Relaxed structures from a DFT study of N2 adsorbed on bare NiSi(010), in the setting Pnma, whose b is the shortest axis

They can include metastable forms and reference structures, such as a clean host or a free molecule. Learned potentials proposed many of the starting structures, and made any amorphous part.

A slab (N2Ni40Si40), relaxed in r2SCAN+rVV10 with the first 32 atoms held:
82
Lattice="10.1792 0 0 0 11.0949 0 0 0 24" pbc="T T F"
Si 4.181 0.468 5
Si 9.271 0.468 5
Si 1.636 2.305 5
Si 6.726 2.305 5
Ni 5.048 3.819 5
Ni 10.138 3.819 5
Ni 2.503 4.502 5
Ni 7.593 4.502 5
Si 4.181 6.016 5
Si 9.271 6.016 5
Si 1.636 7.853 5
Si 6.726 7.853 5
Ni 5.048 9.367 5
Ni 10.138 9.367 5
Ni 2.503 10.049 5
Ni 7.593 10.049 5
Ni 2.586 1.046 6.674
Ni 7.676 1.046 6.674
Ni 0.041 1.728 6.674
Ni 5.131 1.728 6.674
Si 3.453 3.242 6.674
Si 8.543 3.242 6.674
Si 0.908 5.079 6.674
Si 5.998 5.079 6.674
Ni 2.586 6.593 6.674
Ni 7.676 6.593 6.674
Ni 0.041 7.276 6.674
Ni 5.131 7.276 6.674
Si 3.453 8.79 6.674
Si 8.543 8.79 6.674
Si 0.908 10.627 6.674
Si 5.998 10.627 6.674
Si 4.186 5.856 8.196
Si 9.269 5.853 8.198
Si 1.637 8.02 8.2
Si 6.714 8.015 8.203
Ni 2.472 4.412 8.336
Si 4.159 0.569 8.415
Si 9.268 0.566 8.421
Si 1.622 2.213 8.412
Si 6.714 2.212 8.415
Ni 5.031 3.729 8.375
Ni 10.117 3.727 8.369
Ni 7.562 4.407 8.359
Ni 5.002 9.471 8.386
Ni 10.115 9.468 8.378
Ni 2.482 10.14 8.368
Ni 7.581 10.143 8.363
Ni 2.584 6.605 9.616
Ni 7.672 6.612 9.641
Ni 0.041 7.248 9.634
Ni 5.106 7.267 9.648
Si 0.894 5.142 9.918
Si 5.969 5.166 9.919
Si 8.512 8.705 9.911
Si 3.362 8.725 9.991
Ni 2.549 1.123 10.228
Ni 7.643 1.104 10.228
Ni 0.015 1.669 10.241
Ni 5.083 1.687 10.227
Si 3.472 3.342 10.162
Si 8.59 3.319 10.174
Si 1.03 10.511 10.219
Si 6.07 10.554 10.157
Ni 7.556 4.936 11.523
Ni 2.47 4.964 11.547
Ni 10.1 8.917 11.503
Ni 5.029 8.955 11.498
Si 4.135 11.084 11.535
Si 9.23 0.003 11.575
Si 6.682 2.757 11.618
Ni 4.975 4.175 11.602
Ni 10.07 4.191 11.618
Si 4.298 6.402 11.611
Si 9.35 6.411 11.598
Si 1.682 7.366 11.565
Si 6.816 7.454 11.604
Ni 7.529 9.676 11.617
Si 1.596 2.768 11.652
Ni 2.44 9.598 11.876
N 2.052 10.01 13.658
N 1.808 10.232 14.712

A slab (N2Ni40Si40), relaxed in r2SCAN+rVV10 with the first 32 atoms held:
82
Lattice="10.1792 0 0 0 11.0949 0 0 0 24" pbc="T T F"
Si 4.181 0.468 5
Si 9.271 0.468 5
Si 1.636 2.305 5
Si 6.726 2.305 5
Ni 5.048 3.819 5
Ni 10.138 3.819 5
Ni 2.503 4.502 5
Ni 7.593 4.502 5
Si 4.181 6.016 5
Si 9.271 6.016 5
Si 1.636 7.853 5
Si 6.726 7.853 5
Ni 5.048 9.367 5
Ni 10.138 9.367 5
Ni 2.503 10.049 5
Ni 7.593 10.049 5
Ni 2.586 1.046 6.674
Ni 7.676 1.046 6.674
Ni 0.041 1.728 6.674
Ni 5.131 1.728 6.674
Si 3.453 3.242 6.674
Si 8.543 3.242 6.674
Si 0.908 5.079 6.674
Si 5.998 5.079 6.674
Ni 2.586 6.593 6.674
Ni 7.676 6.593 6.674
Ni 0.041 7.276 6.674
Ni 5.131 7.276 6.674
Si 3.453 8.79 6.674
Si 8.543 8.79 6.674
Si 0.908 10.627 6.674
Si 5.998 10.627 6.674
Si 4.186 5.856 8.196
Si 9.269 5.853 8.198
Si 1.637 8.02 8.2
Si 6.714 8.015 8.203
Ni 2.472 4.412 8.336
Si 4.159 0.569 8.414
Si 9.269 0.566 8.421
Si 1.623 2.214 8.411
Si 6.714 2.212 8.415
Ni 5.031 3.729 8.376
Ni 10.117 3.727 8.369
Ni 7.561 4.407 8.359
Ni 5.002 9.471 8.385
Ni 10.115 9.468 8.378
Ni 2.482 10.14 8.369
Ni 7.581 10.143 8.363
Ni 2.584 6.605 9.617
Ni 7.672 6.612 9.641
Ni 0.041 7.248 9.634
Ni 5.106 7.267 9.648
Si 0.894 5.142 9.918
Si 5.968 5.166 9.919
Si 8.512 8.704 9.911
Si 3.362 8.725 9.991
Ni 2.549 1.123 10.227
Ni 7.642 1.104 10.227
Ni 0.015 1.67 10.24
Ni 5.082 1.687 10.227
Si 3.471 3.343 10.162
Si 8.59 3.319 10.174
Si 1.03 10.513 10.219
Si 6.069 10.555 10.156
Ni 7.555 4.935 11.522
Ni 2.47 4.964 11.547
Ni 10.1 8.919 11.502
Ni 5.028 8.955 11.499
Si 4.135 11.085 11.534
Si 9.229 0.004 11.574
Si 6.681 2.758 11.616
Ni 4.975 4.176 11.602
Ni 10.07 4.191 11.618
Si 4.297 6.403 11.611
Si 9.35 6.41 11.597
Si 1.681 7.366 11.565
Si 6.816 7.456 11.604
Ni 7.529 9.677 11.617
Si 1.596 2.768 11.651
Ni 2.44 9.6 11.876
N 2.052 10.015 13.656
N 1.809 10.239 14.71

A slab (N2Ni40Si40), relaxed in rev-vdW-DF2 with the first 32 atoms held:
82
Lattice="10.2708 0 0 0 11.1947 0 0 0 24.216" pbc="T T F"
Si 4.219 0.472 5.045
Si 9.354 0.472 5.045
Si 1.651 2.326 5.045
Si 6.787 2.326 5.045
Ni 5.093 3.853 5.045
Ni 10.229 3.853 5.045
Ni 2.526 4.543 5.045
Ni 7.661 4.543 5.045
Si 4.219 6.07 5.045
Si 9.354 6.07 5.045
Si 1.651 7.924 5.045
Si 6.787 7.924 5.045
Ni 5.093 9.451 5.045
Ni 10.229 9.451 5.045
Ni 2.526 10.139 5.045
Ni 7.661 10.139 5.045
Ni 2.609 1.055 6.734
Ni 7.745 1.055 6.734
Ni 0.041 1.744 6.734
Ni 5.177 1.744 6.734
Si 3.484 3.271 6.734
Si 8.62 3.271 6.734
Si 0.916 5.125 6.734
Si 6.052 5.125 6.734
Ni 2.609 6.652 6.734
Ni 7.745 6.652 6.734
Ni 0.041 7.341 6.734
Ni 5.177 7.341 6.734
Si 3.484 8.869 6.734
Si 8.62 8.869 6.734
Si 0.916 10.723 6.734
Si 6.052 10.723 6.734
Si 4.216 5.934 8.288
Si 9.341 5.93 8.287
Si 1.641 8.069 8.289
Si 6.762 8.061 8.295
Ni 5.074 3.777 8.44
Ni 10.207 3.773 8.434
Ni 2.496 4.458 8.405
Ni 7.631 4.455 8.427
Ni 10.207 9.545 8.445
Ni 2.503 10.217 8.434
Ni 7.647 10.22 8.426
Si 4.18 0.565 8.481
Si 9.338 0.562 8.488
Si 1.623 2.238 8.481
Si 6.759 2.239 8.48
Ni 5.046 9.545 8.451
Ni 2.607 6.67 9.742
Ni 7.74 6.676 9.778
Ni 0.039 7.308 9.765
Ni 5.152 7.328 9.789
Si 0.915 5.176 10.003
Si 6.036 5.197 10.007
Si 8.601 8.798 9.998
Si 3.408 8.82 10.082
Si 8.663 3.336 10.238
Si 3.499 3.367 10.232
Si 6.116 10.66 10.217
Ni 2.573 1.124 10.3
Ni 7.712 1.106 10.29
Ni 0.017 1.69 10.306
Ni 5.128 1.71 10.285
Si 1.033 10.616 10.286
Ni 7.627 4.913 11.625
Ni 5.077 9.106 11.604
Ni 10.193 9.053 11.604
Si 4.189 0.054 11.663
Si 9.318 0.055 11.693
Si 6.748 2.723 11.731
Ni 5.031 4.157 11.685
Ni 10.169 4.18 11.698
Ni 2.491 4.966 11.655
Si 4.349 6.381 11.738
Si 9.433 6.399 11.717
Si 1.699 7.488 11.687
Si 6.875 7.594 11.727
Ni 7.603 9.816 11.697
Si 1.616 2.748 11.763
Ni 2.47 9.741 11.965
N 2.09 10.158 13.753
N 1.854 10.378 14.819

A slab (N2Ni40Si40), relaxed in vdW-DF2 with the first 32 atoms held:
82
Lattice="10.5823 0 0 0 11.5342 0 0 0 24.9504" pbc="T T F"
Si 4.347 0.486 5.198
Si 9.638 0.486 5.198
Si 1.701 2.396 5.198
Si 6.992 2.396 5.198
Ni 5.248 3.97 5.198
Ni 10.54 3.97 5.198
Ni 2.602 4.68 5.198
Ni 7.894 4.68 5.198
Si 4.347 6.254 5.198
Si 9.638 6.254 5.198
Si 1.701 8.164 5.198
Si 6.992 8.164 5.198
Ni 5.248 9.738 5.198
Ni 10.54 9.738 5.198
Ni 2.602 10.447 5.198
Ni 7.894 10.447 5.198
Ni 2.688 1.087 6.938
Ni 7.98 1.087 6.938
Ni 0.043 1.796 6.938
Ni 5.334 1.796 6.938
Si 3.59 3.37 6.938
Si 8.881 3.37 6.938
Si 0.944 5.28 6.938
Si 6.236 5.28 6.938
Ni 2.688 6.854 6.938
Ni 7.98 6.854 6.938
Ni 0.043 7.564 6.938
Ni 5.334 7.564 6.938
Si 3.59 9.138 6.938
Si 8.881 9.138 6.938
Si 0.944 11.048 6.938
Si 6.236 11.048 6.938
Si 4.29 0.466 8.638
Si 9.614 0.467 8.648
Si 6.966 2.42 8.64
Si 4.315 6.231 8.643
Si 9.6 6.218 8.625
Si 1.671 8.203 8.638
Si 6.943 8.194 8.64
Ni 7.898 10.428 8.65
Si 1.67 2.403 8.658
Ni 5.253 4.003 8.661
Ni 10.544 3.99 8.661
Ni 2.606 4.646 8.653
Ni 7.896 4.646 8.671
Ni 5.235 9.777 8.682
Ni 10.548 9.777 8.684
Ni 2.6 10.42 8.662
Ni 5.302 1.757 10.327
Ni 2.653 6.904 10.334
Ni -0.001 7.505 10.33
Ni 2.671 1.14 10.428
Ni 7.955 1.135 10.381
Ni 0.029 1.726 10.398
Si 3.608 3.346 10.396
Si 8.92 3.316 10.403
Si 0.973 5.318 10.38
Si 6.244 5.335 10.39
Ni 7.94 6.906 10.359
Ni 5.279 7.527 10.384
Si 8.884 9.087 10.37
Si 6.277 11.088 10.382
Si 3.555 9.127 10.467
Si 1.048 11.052 10.455
Ni 5.228 4.001 11.921
Ni 10.523 4.012 11.924
Ni 2.582 4.682 11.931
Ni 7.871 4.662 11.901
Ni 10.51 9.711 11.885
Ni 5.243 9.761 11.912
Ni 7.87 10.404 11.924
Si 9.619 0.333 12.037
Si 4.401 0.373 12.018
Si 9.619 6.147 12.044
Si 1.692 2.544 12.083
Si 6.977 2.519 12.056
Si 4.337 6.149 12.076
Si 1.643 8.17 12.052
Si 6.979 8.262 12.063
Ni 2.594 10.357 12.215
N 2.224 10.82 14.105
N 2.026 10.975 15.188

A slab (N2Ni40Si40), relaxed in RPBE with the first 32 atoms held:
82
Lattice="10.3644 0 0 0 11.2968 0 0 0 24.4368" pbc="T T F"
Si 4.257 0.476 5.091
Si 9.44 0.476 5.091
Si 1.666 2.347 5.091
Si 6.848 2.347 5.091
Ni 5.14 3.889 5.091
Ni 10.322 3.889 5.091
Ni 2.549 4.584 5.091
Ni 7.731 4.584 5.091
Si 4.257 6.125 5.091
Si 9.44 6.125 5.091
Si 1.666 7.996 5.091
Si 6.848 7.996 5.091
Ni 5.14 9.537 5.091
Ni 10.322 9.537 5.091
Ni 2.549 10.232 5.091
Ni 7.731 10.232 5.091
Ni 2.633 1.065 6.795
Ni 7.816 1.065 6.795
Ni 0.042 1.759 6.795
Ni 5.224 1.759 6.795
Si 3.516 3.301 6.795
Si 8.699 3.301 6.795
Si 0.924 5.171 6.795
Si 6.107 5.171 6.795
Ni 2.633 6.713 6.795
Ni 7.816 6.713 6.795
Ni 0.042 7.408 6.795
Ni 5.224 7.408 6.795
Si 3.516 8.95 6.795
Si 8.699 8.95 6.795
Si 0.924 10.82 6.795
Si 6.107 10.82 6.795
Si 4.26 5.937 8.323
Si 9.434 5.935 8.325
Si 1.662 8.192 8.327
Si 6.83 8.187 8.332
Ni 5.12 3.781 8.53
Ni 10.296 3.778 8.526
Ni 2.511 4.475 8.49
Ni 7.694 4.467 8.516
Ni 10.296 9.663 8.546
Ni 2.524 10.34 8.536
Ni 7.717 10.342 8.521
Si 4.234 0.592 8.56
Si 9.435 0.589 8.57
Si 1.649 2.246 8.556
Si 6.834 2.238 8.567
Ni 5.085 9.665 8.551
Ni 2.621 6.727 9.739
Ni 7.804 6.734 9.764
Ni 0.036 7.373 9.762
Ni 5.191 7.392 9.771
Si 0.903 5.24 10.077
Si 6.071 5.266 10.079
Si 8.663 8.851 10.072
Si 3.413 8.868 10.164
Ni 7.78 1.131 10.422
Ni 2.591 1.162 10.407
Ni 0.013 1.694 10.43
Ni 5.171 1.707 10.417
Si 3.555 3.414 10.359
Si 8.759 3.389 10.374
Si 1.097 10.679 10.444
Si 6.2 10.736 10.365
Ni 2.518 5.08 11.737
Ni 7.691 5.057 11.718
Si 1.714 7.465 11.745
Ni 10.289 9.047 11.696
Ni 5.126 9.075 11.689
Si 4.168 11.228 11.661
Si 9.4 11.258 11.721
Si 6.79 2.838 11.786
Si 1.614 2.851 11.812
Ni 5.07 4.293 11.823
Ni 10.256 4.307 11.837
Si 4.378 6.552 11.795
Si 9.52 6.554 11.781
Si 6.949 7.557 11.791
Ni 7.676 9.808 11.839
Ni 2.502 9.693 12.151
N 2.212 10.029 14
N 2.053 10.191 15.095
